Relaxed structures from a DFT study of these cases:
- W on Ga's site near the interface of amorphous Al2O3 on amorphous InGa3Zn2O8
- W on Ga's site with added H near the interface of amorphous Al2O3 on amorphous InGa3Zn2O8

They can include metastable forms and reference structures, such as a clean host or a free molecule. Learned potentials proposed many of the starting structures, and made any amorphous part.

A periodic cell (Al52Ga29HIn10O158WZn20, charge +4), relaxed in HSE06:
271
Lattice="11 0 0 0 11 0 0 0 25.3497" pbc="T T T"
O 7.906 9.389 0.228
Ga 8.344 3.953 0.287
O 0.324 9.954 0.322
In 2.571 3.936 0.42
Zn 7.611 0.337 0.613
O 5.591 7.216 0.611
Zn 3.641 0.697 0.697
Ga 5.564 5.278 0.934
Ga 9.631 9.117 0.927
Ga 3.487 7.377 1.011
O 8.974 5.518 1.082
O 5.884 3.22 1.207
O 3.714 5.498 1.165
In 0.012 6.229 1.219
O 1.564 7.766 1.205
O 9.04 2.847 1.591
O 3.027 2.331 1.66
Zn 10.98 2.934 1.714
O 0.444 1.049 1.821
O 3.317 10.169 1.795
Zn 1.481 9.714 1.942
O 6.32 0.326 2.072
O 9.058 10.568 2.135
O 0.778 4.555 2.344
O 9.896 7.795 2.301
Ga 6.056 2.038 2.575
Zn 8.321 6.393 2.734
O 5.996 5.538 2.777
O 4.004 7.876 2.789
O 7.261 8.002 3.084
Ga 10.35 0.394 3.16
Zn 8.679 3.542 3.305
Ga 2.783 1.95 3.411
Ga 5.648 7.278 3.387
In 7.331 10.02 3.359
Ga 3.877 9.934 3.504
Zn 4.745 4.457 3.738
O 0.405 9.836 3.654
O 4.638 2.432 3.803
O 7.266 2.314 3.944
O 1.025 6.793 3.944
Ga 10.729 8.083 3.921
Ga 1.323 4.888 4.067
O 2.787 0.335 4.204
O 8.671 5.166 4.228
O 9.974 1.805 4.324
Zn 2.86 7.221 4.322
O 5.486 9.972 4.401
O 1.806 3.013 4.497
O 3.195 5.269 4.64
O 8.565 10.612 4.963
O 3.131 8.951 5.123
O 5.26 7.322 5.24
Zn 1.627 10.183 5.237
Ga 8.269 1.44 5.266
Ga 5.419 2.339 5.52
O 5.82 4.15 5.506
O 9.928 7.909 5.521
Zn 10.635 2.969 5.809
O 0.546 4.701 5.792
Ga 4.877 9.037 5.932
In 7.712 4.916 6.065
Zn 4.69 5.746 6.169
O 6.623 1.179 6.253
In 2.423 3.709 6.449
O 8.711 2.85 6.494
Zn 10.684 6.308 6.494
In 8.953 9.334 6.58
O 3.983 2.255 6.711
O 0.638 10.07 6.856
O 6.932 8.978 7.108
O 0.93 2.432 7.337
O 9.042 5.776 7.304
O 4.724 10.268 7.334
O 6.148 5.798 7.496
O 1.133 7.102 7.535
Ga 6.527 10.791 7.527
O 3.562 5.013 7.627
Zn 1.377 0.568 7.712
O 8.468 0.144 7.935
Ga 0.61 8.694 8.132
Ga 4.31 1.592 8.391
In 7.934 2.256 8.441
O 4.082 7.999 8.409
Zn 2.713 6.572 8.482
O 9.754 8.895 8.53
In 6.156 7.568 8.555
Ga 5.234 4.595 8.73
O 2.994 0.367 8.872
O 6.031 1.063 8.873
Ga 0.265 2.664 9.083
Zn 8.822 5.178 9.072
Ga 3.974 9.688 9.139
O 6.998 3.97 9.154
O 0.076 0.796 9.318
O 9.601 3.3 9.4
O 4.302 3.085 9.481
Ga 9.497 10.763 9.522
O 1.293 9.179 9.745
O 1.556 3.707 9.876
O 7.651 6.997 9.853
O 5.871 9.593 9.944
O 5.076 5.914 10.053
Ga 9.248 7.859 10.095
O 10.153 6.288 10.167
O 8.31 1.04 10.404
Zn 1.672 0.055 10.475
O 2.282 6.519 10.455
Zn 6.469 0.426 10.747
H 5.808 9.065 10.75
Ga 3.08 3.133 10.855
In 0.594 5.18 11.029
Zn 6.85 5.481 10.953
O 9.464 9.496 10.962
O 3.403 9.605 11.014
Ga 2.074 8.274 11.228
O 2.715 1.499 11.527
In 9.056 2.57 11.544
Ga 3.888 6.089 11.495
O 8.064 4.353 11.935
O 0.343 0.282 12.032
O 10.834 3.359 11.992
O 3.561 4.377 12.118
O 5.648 0.734 12.448
O 7.552 8.301 12.376
O 5.712 6.146 12.529
O 0.671 8.333 12.541
Ga 10.478 9.768 12.493
O 2.956 7.261 12.748
Zn 4.175 10.435 12.668
Ga 1.675 1.12 12.991
O 0.703 5.429 13.099
O 4.98 8.65 13.319
O 8.277 1.582 13.455
W 6.488 7.626 13.525
Ga 6.417 1.81 13.708
Al 0.098 3.868 13.681
Al 7.929 4.497 13.667
Al 1.004 7.001 13.744
Zn 4.7 4.632 13.752
O 2.592 10.755 13.801
O 6.383 3.646 13.953
O 1.118 2.438 14.072
O 9.874 10.173 14.241
O 7.843 6.172 14.273
O 9.46 3.963 14.432
Al 3.664 7.667 14.382
Ga 9.247 0.853 14.839
O 10.559 7.378 14.766
O 4.931 6.488 14.896
O 2.213 6.656 15.036
O 6.935 8.427 15.067
O 3.539 3.948 15.301
O 5.526 1.593 15.389
Al 9.057 6.707 15.504
O 3.518 9.007 15.517
Al 10.347 8.999 15.514
Al 2.413 10.407 15.551
O 0.683 4.175 15.709
Al 2.242 5.075 15.791
Al 1.154 2.349 15.869
O 10.366 1.89 15.998
O 2.342 1.103 16.1
O 0.799 9.743 16.128
O 8.006 0.394 16.161
Al 4.734 3.041 16.259
Al 9.807 3.72 16.285
O 8.982 8.296 16.388
Al 6.236 0.414 16.48
O 9.066 5.36 16.643
Al 5.303 6.202 16.575
O 8.13 3.092 16.836
O 5.72 4.476 16.803
Al 7.25 8.573 16.82
O 5.787 9.786 16.804
O 6.904 6.684 17.171
Al 4.218 9.11 17.23
Al 7.452 4.686 17.274
O 4.257 7.337 17.426
O 2.512 5.254 17.529
O 2.948 10.274 17.536
Al 8.202 1.528 17.588
O 4.26 2.195 17.711
O 1.509 2.666 17.77
Al 1.151 9.684 17.929
Al 2.715 1.149 17.956
O 6.558 1.103 18.08
O 10.33 3.599 18.194
O 1.537 7.992 18.236
Al 2.793 6.825 18.29
Al 1.225 4.364 18.476
O 1.03 0.358 18.612
O 9.462 0.976 18.633
Al 10.994 1.93 18.634
O 0.238 5.817 18.647
O 7.21 8.693 18.593
O 10.466 9.244 18.554
O 7.693 4.899 19.014
Al 7.425 6.925 19.008
Al 9.593 5.139 19.086
Al 10.861 7.54 19.095
Al 5.191 1.698 19.222
O 9.147 6.915 19.22
O 4.709 9.271 19.465
Al 9.565 10.396 19.517
O 3.473 0.99 19.65
Al 6.458 9.829 19.773
O 3.474 6.736 19.883
O 6.039 6.459 20.038
O 6.122 2.918 20.2
O 1.977 4.299 20.151
O 0.576 2.009 20.303
O 5.763 0.431 20.448
O 8.07 10.344 20.359
Al 1.092 0.25 20.535
Al 6.229 4.709 20.563
Al 4.903 7.775 20.599
O 2.165 9.797 20.56
Al 3.86 10.496 20.622
O 9.957 4.732 20.753
O 0.34 7.49 20.797
O 10.532 10.513 20.93
Al 3.025 5.492 20.998
Al 1.439 3.061 21.341
O 6.38 8.771 21.295
O 4.494 4.601 21.408
Al 6.736 1.713 21.551
Al 1.825 8.227 21.606
Al 0.202 5.844 21.679
O 3.705 8.324 21.863
O 8.395 2.42 21.974
O 7.308 4.954 22.018
Al 7.743 9.691 21.984
O 1.943 6.307 22.1
Al 8.967 4.274 22.151
O 1.163 0.525 22.31
O 2.837 2.503 22.299
O 4.029 10.984 22.428
O 0.58 4.047 22.469
O 7.065 0.174 22.746
Al 4.293 3.407 22.693
Al 10.755 10.314 22.694
O 9.211 9.129 22.786
O 5.758 2.468 22.854
O 9.871 6.008 22.871
Al 2.64 0.876 23.078
O 0.95 8.949 23.083
O 5.128 6.495 23.219
Al 6.672 5.834 23.428
Al 4.303 7.973 23.476
Al 5.452 10.876 23.508
Al 8.835 1.819 23.59
Al 9.36 7.519 23.578
O 9.376 3.638 23.949
O 10.111 0.617 23.956
O 7.664 7.193 23.988
O 5.534 9.185 24.041
Al 0.143 4.01 24.128
O 4.182 3.559 24.443
O 2.212 0.577 24.721
O 3.009 8.081 24.652
Al 5.803 2.616 24.769
O 6.728 4.659 24.811
Al 1.184 8.466 24.815
O 5.178 0.907 24.894
O 7.613 1.978 24.865
O 1.017 5.211 25.025
O 10.4 7.762 24.991
Al 6.679 8.254 25.044
O 0.644 2.652 25.131
Al 0.533 0.808 25.302

A periodic cell (Al52Ga29HIn10O158WZn20, charge +4), relaxed in HSE06:
271
Lattice="11 0 0 0 11 0 0 0 25.3497" pbc="T T T"
O 7.914 9.388 0.235
Ga 8.362 3.928 0.287
O 0.335 9.955 0.329
In 2.583 3.936 0.419
Zn 7.596 0.331 0.603
Zn 3.655 0.694 0.692
O 5.622 7.218 0.663
Ga 5.58 5.278 0.941
Ga 9.64 9.119 0.928
Ga 3.486 7.368 1.034
O 8.986 5.498 1.09
O 5.88 3.212 1.214
O 3.728 5.493 1.182
In 0.014 6.224 1.21
O 1.566 7.763 1.228
O 9.055 2.83 1.602
O 3.031 2.327 1.658
Zn 10.993 2.936 1.709
O 0.461 1.049 1.825
O 3.325 10.174 1.802
Zn 1.49 9.718 1.948
O 6.323 0.319 2.076
O 9.065 10.563 2.142
O 0.784 4.56 2.341
O 9.896 7.79 2.297
Ga 6.051 2.031 2.577
Zn 8.33 6.387 2.731
O 6.005 5.523 2.791
O 4.005 7.876 2.802
O 7.274 7.992 3.111
Ga 10.356 0.398 3.154
Zn 8.676 3.534 3.303
Ga 2.773 1.942 3.403
Ga 5.654 7.268 3.377
In 7.337 10.012 3.352
Ga 3.883 9.936 3.509
Zn 4.728 4.45 3.722
O 0.405 9.836 3.655
O 4.63 2.428 3.8
Ga 10.726 8.086 3.913
O 7.254 2.315 3.954
O 1.02 6.795 3.969
Ga 1.316 4.889 4.064
O 2.787 0.334 4.21
O 8.681 5.157 4.229
O 9.965 1.792 4.331
Zn 2.858 7.222 4.33
O 5.492 9.981 4.406
O 1.793 3.008 4.487
O 3.188 5.264 4.637
O 8.54 10.608 4.976
O 3.139 8.949 5.13
O 5.263 7.317 5.235
Zn 1.63 10.173 5.234
Ga 8.26 1.437 5.269
Ga 5.415 2.337 5.51
O 5.809 4.149 5.508
O 9.901 7.905 5.502
Zn 10.627 2.964 5.795
O 0.535 4.694 5.788
Ga 4.891 9.033 5.927
In 7.699 4.916 6.049
Zn 4.683 5.744 6.156
O 6.614 1.189 6.269
In 2.414 3.7 6.434
O 8.702 2.852 6.498
Zn 10.663 6.306 6.458
In 8.918 9.314 6.568
O 3.972 2.248 6.695
O 0.629 10.057 6.845
O 6.896 8.969 7.109
O 0.916 2.423 7.322
O 9.014 5.803 7.29
O 4.707 10.264 7.336
O 6.136 5.798 7.497
O 1.109 7.105 7.503
Ga 6.51 10.789 7.527
O 3.549 5.008 7.612
Zn 1.353 0.561 7.69
O 8.439 0.132 7.942
Ga 0.587 8.688 8.118
Ga 4.289 1.575 8.369
In 7.911 2.243 8.435
Zn 2.677 6.561 8.446
O 4.046 7.994 8.441
O 9.73 8.891 8.51
In 6.121 7.563 8.567
Ga 5.221 4.581 8.704
O 2.961 0.364 8.855
O 6.008 1.059 8.874
Zn 8.841 5.138 9.03
Ga 0.245 2.642 9.064
Ga 3.95 9.697 9.132
O 6.995 3.974 9.159
O 0.049 0.778 9.296
O 9.585 3.283 9.392
O 4.285 3.075 9.455
Ga 9.468 10.756 9.527
O 1.523 3.703 9.85
O 1.195 9.148 9.77
O 7.6 7.075 9.906
O 5.072 5.89 10.03
O 5.81 9.6 9.973
O 10.112 6.266 10.131
Ga 9.24 7.852 10.052
O 8.284 1.039 10.405
O 2.212 6.491 10.407
Zn 1.641 0.028 10.466
Zn 6.441 0.427 10.75
Ga 3.047 3.127 10.81
H 5.678 9.079 10.775
Zn 6.9 5.463 10.897
In 0.549 5.163 11.012
O 9.397 9.475 10.962
O 3.322 9.64 10.994
Ga 2.025 8.255 11.219
Ga 3.852 6.085 11.398
O 2.658 1.513 11.501
In 9.032 2.568 11.547
O 8.094 4.379 11.945
O 0.264 0.288 11.993
O 10.822 3.342 11.994
O 3.533 4.39 12.065
O 5.599 0.739 12.437
O 5.867 6.297 12.409
Ga 10.411 9.775 12.494
O 3.052 7.299 12.59
O 0.63 8.334 12.585
Zn 4.103 10.468 12.65
Ga 1.58 1.163 12.944
O 7.746 8.439 12.948
O 0.562 5.467 13.077
O 5.034 8.72 13.312
O 8.236 1.616 13.444
W 6.417 7.587 13.595
Ga 6.37 1.821 13.686
Al 0.033 3.884 13.691
Zn 4.534 4.509 13.745
Al 7.873 4.49 13.677
O 2.5 10.796 13.745
O 6.293 3.659 13.827
Al 0.768 7.008 13.802
O 1.075 2.466 14.063
O 9.851 10.247 14.238
Al 3.552 7.605 14.269
O 7.754 6.12 14.387
O 9.404 3.96 14.456
O 4.685 6.279 14.695
Ga 9.229 0.932 14.84
O 2.096 6.666 14.936
O 10.423 7.41 14.856
O 3.414 3.859 15.317
O 3.426 9.005 15.336
O 5.521 1.656 15.384
O 6.288 7.887 15.461
Al 10.22 9.07 15.527
Al 2.314 10.422 15.478
Al 8.941 6.719 15.593
O 0.648 4.215 15.697
Al 2.216 5.11 15.776
Al 1.17 2.397 15.861
O 10.364 1.928 16.008
O 2.303 1.093 16.081
O 0.735 9.732 16.108
O 8 0.468 16.16
O 8.734 8.414 16.247
Al 4.719 3.105 16.265
Al 9.791 3.748 16.317
Al 5.454 6.364 16.323
Al 6.238 0.515 16.503
O 5.727 4.56 16.662
O 9.079 5.384 16.722
O 5.767 9.883 16.768
O 8.115 3.134 16.879
Al 7.102 8.568 16.91
Al 4.194 9.116 16.945
Al 7.41 4.724 17.343
O 6.946 6.601 17.344
O 4.29 7.38 17.279
O 2.954 10.233 17.445
O 2.497 5.304 17.502
Al 8.228 1.564 17.615
O 4.283 2.202 17.7
O 1.53 2.679 17.753
Al 2.733 1.133 17.923
Al 1.157 9.662 17.895
O 6.584 1.145 18.112
O 10.344 3.591 18.207
Al 2.883 6.865 18.245
O 1.563 7.983 18.235
Al 1.242 4.384 18.468
O 10.456 9.219 18.51
O 1.065 0.335 18.595
O 9.493 0.963 18.63
Al 0.025 1.925 18.622
O 7.16 8.703 18.649
O 0.231 5.812 18.662
O 7.694 4.852 19.1
Al 9.592 5.131 19.099
Al 7.432 6.935 19.089
Al 10.884 7.527 19.107
Al 5.206 1.706 19.236
O 9.155 6.919 19.249
Al 9.579 10.379 19.509
O 3.502 0.963 19.616
O 4.737 9.286 19.592
O 3.534 6.736 19.845
Al 6.458 9.843 19.854
O 2.01 4.292 20.13
O 6.077 6.476 20.139
O 6.108 2.932 20.223
O 0.616 1.994 20.288
O 8.099 10.336 20.381
Al 1.113 0.235 20.528
O 5.802 0.467 20.483
Al 6.267 4.713 20.584
Al 4.926 7.789 20.645
O 2.185 9.787 20.584
Al 3.865 10.497 20.634
O 9.976 4.729 20.765
O 0.348 7.5 20.809
O 10.562 10.484 20.916
Al 3.054 5.499 20.963
Al 1.469 3.059 21.326
O 4.512 4.623 21.427
O 6.419 8.78 21.377
Al 6.744 1.731 21.56
Al 1.843 8.216 21.621
Al 0.218 5.838 21.675
O 3.709 8.269 21.906
O 8.41 2.415 21.972
Al 7.788 9.702 22.019
O 7.332 4.941 22.052
O 1.96 6.292 22.069
Al 8.988 4.26 22.16
O 1.179 0.52 22.306
O 2.866 2.492 22.283
O 4.048 10.973 22.437
O 0.608 4.032 22.465
Al 4.306 3.418 22.695
Al 10.785 10.305 22.691
O 7.104 0.182 22.786
O 9.252 9.127 22.806
O 5.773 2.479 22.869
O 9.905 6 22.888
Al 2.656 0.873 23.076
O 0.976 8.943 23.098
O 5.147 6.475 23.317
Al 6.699 5.824 23.454
Al 4.314 7.954 23.515
Al 5.474 10.862 23.516
Al 8.836 1.797 23.587
Al 9.384 7.51 23.586
O 9.395 3.624 23.95
O 10.128 0.612 23.953
O 7.691 7.187 24.007
Al 0.161 4.005 24.12
O 5.535 9.178 24.075
O 4.186 3.552 24.448
O 2.224 0.576 24.718
O 3.016 8.073 24.683
Al 5.811 2.617 24.774
O 6.746 4.648 24.833
Al 1.196 8.464 24.83
O 5.2 0.9 24.9
O 7.629 1.985 24.876
O 1.032 5.208 25.021
O 10.416 7.759 25.001
O 0.658 2.651 25.134
Al 6.691 8.242 25.058
Al 0.545 0.809 25.299

A periodic cell (Al52Ga29HIn10O158WZn20, charge +3, net moment 1 μB), relaxed in HSE06:
271
Lattice="11 0 0 0 11 0 0 0 25.3497" pbc="T T T"
Ga 8.338 3.89 0.25
O 7.83 9.366 0.232
O 0.287 9.918 0.261
In 2.535 3.911 0.403
Zn 7.271 0.262 0.452
Zn 3.618 0.688 0.635
O 5.6 7.209 0.698
Ga 5.542 5.252 0.934
Ga 9.584 9.105 0.896
Ga 3.451 7.35 0.982
O 3.69 5.477 1.137
O 8.956 5.46 1.092
O 5.835 3.198 1.194
In 10.982 6.192 1.186
O 1.525 7.724 1.17
O 3.023 2.304 1.643
O 9.024 2.826 1.604
O 0.415 1.012 1.743
Zn 10.962 2.897 1.656
O 3.311 10.1 1.675
Zn 1.459 9.691 1.855
O 6.3 0.349 2.134
O 9.055 10.487 2.154
O 0.786 4.504 2.314
O 9.88 7.766 2.284
Ga 6.069 2.079 2.591
Zn 8.326 6.393 2.721
O 5.979 5.504 2.784
O 3.957 7.832 2.785
Ga 10.347 0.368 3.094
O 7.263 7.966 3.13
Zn 8.689 3.616 3.267
Ga 5.632 7.26 3.335
In 7.351 9.993 3.337
Ga 2.83 1.991 3.409
Ga 3.874 9.886 3.377
O 0.419 9.811 3.575
O 4.659 2.513 3.831
Zn 4.744 4.533 3.845
O 0.991 6.736 3.903
Ga 10.727 8.066 3.897
O 7.268 2.407 3.967
O 2.873 0.331 4.1
Ga 1.287 4.839 4.054
O 10.011 1.758 4.296
O 8.71 5.198 4.252
Zn 2.812 7.168 4.327
O 5.464 9.864 4.305
O 1.798 2.972 4.527
O 3.149 5.235 4.726
O 8.53 10.618 4.972
O 3.042 8.93 5.058
Zn 1.626 10.288 5.098
Ga 8.307 1.459 5.212
O 5.229 7.256 5.228
Ga 5.485 2.425 5.525
O 5.872 4.242 5.596
O 10.017 7.962 5.558
Zn 10.723 2.885 5.787
O 0.528 4.674 5.788
Ga 4.778 8.961 5.793
In 7.792 4.9 6.106
O 6.641 1.168 6.182
Zn 4.761 5.804 6.388
O 8.769 2.828 6.478
In 2.455 3.824 6.478
Zn 10.688 6.291 6.502
In 9.089 9.465 6.619
O 4.048 2.381 6.716
O 0.569 10.235 6.668
O 7.085 9.069 7.245
O 4.684 10.184 7.157
O 0.987 2.462 7.39
O 9.084 5.747 7.382
O 1.246 7.044 7.434
Ga 6.463 10.794 7.41
Zn 1.441 0.571 7.712
O 6.21 5.876 7.7
O 3.599 5.042 7.794
Ga 0.761 8.725 7.79
O 8.666 0.182 8.023
Ga 4.399 1.781 8.403
In 8.03 2.203 8.44
O 4.207 7.876 8.405
O 10.005 8.824 8.439
Zn 2.705 6.629 8.618
In 6.265 7.709 8.657
O 3.125 0.557 8.812
O 6.083 1.069 8.751
Ga 3.773 9.648 8.773
Ga 5.399 4.679 8.961
O 1.921 9.378 9.012
Ga 0.343 2.701 9.129
O 7.115 3.916 9.121
Zn 8.836 5.078 9.141
O 0.228 0.814 9.48
O 9.651 3.205 9.501
O 4.404 3.147 9.635
Ga 9.582 10.867 9.671
O 1.54 3.868 9.909
O 7.756 7.231 9.974
Ga 9.475 7.87 9.968
O 5.484 9.697 9.953
O 10.191 6.215 10.145
Zn 1.839 10.965 10.322
O 5.257 5.854 10.437
O 8.256 1.012 10.501
Zn 6.365 0.432 10.638
H 5.15 9.255 10.745
Ga 3.012 3.185 10.828
O 2.265 6.744 10.755
O 9.818 9.461 10.891
In 0.593 5.271 11.227
Zn 7.104 5.907 11.315
O 3.08 9.762 11.279
O 2.43 1.577 11.483
Ga 3.883 6.153 11.605
In 9.126 2.522 11.662
Ga 2.239 8.318 11.953
O 10.869 3.451 12.147
O 3.373 4.436 12.144
O 8.131 4.459 12.077
O 5.404 1.006 12.204
O 10.522 0.577 12.372
Zn 3.722 0.151 12.524
O 6.248 7.335 12.457
Ga 1.109 1.348 12.818
Ga 10.195 9.722 12.778
O 3.564 7.423 12.943
O 0.679 8.416 12.98
O 8.72 8.415 13.044
O 0.495 5.651 13.276
Ga 6.331 1.806 13.549
O 8.202 1.805 13.568
O 2.094 10.947 13.562
O 6.159 3.636 13.728
W 7.053 8.353 13.666
Zn 4.272 4.113 13.796
Al 7.862 4.303 13.803
Al 0.108 4.021 13.902
O 1.239 2.637 14.042
O 6.597 10.111 14.085
Al 0.633 7.095 14.243
O 9.446 3.97 14.606
O 9.831 10.218 14.583
O 7.518 5.782 14.759
Al 3.743 7.497 14.802
Ga 9.318 0.966 14.894
O 4.278 5.738 14.967
O 5.833 7.699 15.139
O 3.474 9.262 15.148
O 5.549 1.45 15.239
O 2.089 6.784 15.153
Al 2.137 10.453 15.237
O 10.318 7.335 15.371
O 3.32 3.466 15.47
Al 6.412 10.954 15.638
O 0.822 4.297 15.729
Al 5.894 5.886 15.696
Al 1.487 2.511 15.819
Al 2.516 5.138 15.799
Al 8.755 6.587 15.85
O 10.522 1.943 15.97
Al 10.046 9.065 16.002
O 8.027 0.4 16.141
O 2.349 0.991 16.057
O 8.275 8.361 16.053
O 0.791 9.617 16.057
Al 4.793 2.791 16.255
Al 9.802 3.587 16.422
O 5.851 4.225 16.519
O 5.729 9.784 16.687
O 9.029 5.199 16.93
Al 6.681 8.284 16.867
Al 4.093 9.265 16.852
O 8.122 2.899 17.037
O 4.085 7.544 17.013
O 6.837 6.45 17.181
Al 7.37 4.452 17.421
O 2.603 5.283 17.545
O 2.932 10.22 17.608
Al 7.997 1.281 17.685
O 4.364 2.023 17.728
O 1.612 2.615 17.743
Al 1.212 9.64 17.802
Al 2.754 1.056 17.927
O 10.274 9.165 18.081
O 10.411 3.521 18.2
Al 2.897 6.923 18.154
O 1.487 7.973 18.259
O 6.558 0.629 18.406
Al 1.285 4.348 18.386
O 9.466 0.886 18.542
Al 0.017 1.845 18.532
O 0.983 0.252 18.561
O 0.232 5.759 18.583
O 6.979 8.538 18.577
Al 9.582 5.092 18.963
Al 7.364 6.835 19.032
Al 10.858 7.456 18.98
O 7.606 4.828 19.121
O 9.111 6.89 19.064
Al 5.193 1.558 19.273
Al 9.566 10.302 19.354
O 4.715 9.342 19.546
Al 6.431 9.993 19.586
O 3.427 0.945 19.677
O 3.545 6.76 19.756
O 1.991 4.265 20.079
O 6.037 6.432 20.134
O 0.581 1.935 20.231
O 6.081 2.878 20.185
O 8.089 10.242 20.248
Al 1.097 0.184 20.462
Al 6.213 4.672 20.571
Al 4.953 7.839 20.562
O 2.174 9.748 20.578
O 5.701 0.433 20.662
O 9.896 4.747 20.674
O 0.263 7.496 20.703
Al 3.852 10.468 20.662
O 10.567 10.325 20.761
Al 3.04 5.504 20.857
Al 1.416 3.04 21.247
O 6.363 8.772 21.331
O 4.46 4.595 21.407
Al 1.804 8.178 21.533
Al 6.697 1.725 21.556
Al 0.15 5.832 21.567
O 3.693 8.215 21.845
O 8.37 2.396 21.939
O 1.899 6.279 21.945
Al 7.726 9.675 21.894
O 7.284 4.898 22.04
Al 8.96 4.241 22.103
O 1.086 0.451 22.253
O 2.778 2.463 22.261
O 0.52 4.003 22.382
O 3.957 10.922 22.483
Al 10.72 10.225 22.585
Al 4.229 3.38 22.668
O 9.188 9.095 22.722
O 7.128 0.158 22.784
O 9.867 5.988 22.818
O 5.712 2.454 22.858
Al 2.555 0.837 23.029
O 0.907 8.866 23.029
Al 6.657 5.785 23.435
O 5.097 6.429 23.395
Al 5.45 10.822 23.449
Al 8.773 1.74 23.545
Al 9.336 7.49 23.527
Al 4.272 7.926 23.457
O 10.077 0.568 23.889
O 9.352 3.61 23.914
O 7.656 7.146 23.986
O 5.491 9.145 24.044
Al 0.12 3.982 24.055
O 4.124 3.482 24.43
O 2.968 8.044 24.626
O 2.174 0.568 24.685
Al 5.781 2.615 24.749
O 6.705 4.617 24.822
Al 1.139 8.418 24.766
O 5.263 0.829 24.907
O 7.593 1.993 24.854
O 0.986 5.178 24.98
O 10.345 7.732 24.967
Al 6.638 8.196 25.018
O 0.612 2.627 25.076
Al 0.476 0.774 25.224
